Relaxed crystal structures

MgPtF6 (R-3), relaxed in HSE06:
{"group": "R-3", "cell": {"a": 5.162, "c": 13.557}, "sites": [["Mg", "3a", 0, 0, 0], ["Pt", "3b", 0, 0, 0.5], ["F", "18f", 0.0073, 0.3892, 0.2489]]}

Rb2MgF4 (I4/mmm), relaxed in HSE06:
{"group": "I4/mmm", "cell": {"a": 4.083, "c": 13.908}, "sites": [["Rb", "4e", 0, 0, 0.352], ["Mg", "2a", 0, 0, 0], ["F", "4c", 0, 0.5, 0], ["F", "4e", 0, 0, 0.1437]]}

Cs2MgF4 (I4/mmm), relaxed in HSE06:
{"group": "I4/mmm", "cell": {"a": 4.206, "c": 14.969}, "sites": [["Cs", "4e", 0, 0, 0.3523], ["Mg", "2a", 0, 0, 0], ["F", "4c", 0, 0.5, 0], ["F", "4e", 0, 0, 0.1318]]}

Cs3Mg2F7 (I4/mmm), relaxed in HSE06:
{"group": "I4/mmm", "cell": {"a": 4.208, "c": 23.39}, "sites": [["Cs", "2b", 0, 0, 0.5], ["Cs", "4e", 0, 0, 0.3151], ["Mg", "4e", 0, 0, 0.0893], ["F", "2a", 0, 0, 0], ["F", "8g", 0, 0.5, 0.0907], ["F", "4e", 0, 0, 0.1738]]}

Cs3Mg2F7 (I4/mmm), relaxed in r2SCAN:
{"group": "I4/mmm", "cell": {"a": 4.186, "c": 23.115}, "sites": [["Cs", "2b", 0, 0, 0.5], ["Cs", "4e", 0, 0, 0.3133], ["Mg", "4e", 0, 0, 0.09], ["F", "2a", 0, 0, 0], ["F", "8g", 0, 0.5, 0.0916], ["F", "4e", 0, 0, 0.1753]]}

Ba2MgF6 (I4/mmm), relaxed in HSE06:
{"group": "I4/mmm", "cell": {"a": 4.049, "c": 16.543}, "sites": [["Ba", "4e", 0, 0, 0.3482], ["Mg", "2a", 0, 0, 0], ["F", "4c", 0, 0.5, 0], ["F", "4d", 0, 0.5, 0.25], ["F", "4e", 0, 0, 0.1166]]}

MgBeF4 (I41/amd), relaxed in HSE06:
{"group": "I4_1/amd", "origin": 2, "cell": {"a": 6.319, "c": 5.841}, "sites": [["Mg", "4a", 0, 0.75, 0.125], ["Be", "4b", 0, 0.25, 0.375], ["F", "16h", 0, 0.0607, 0.2062]]}
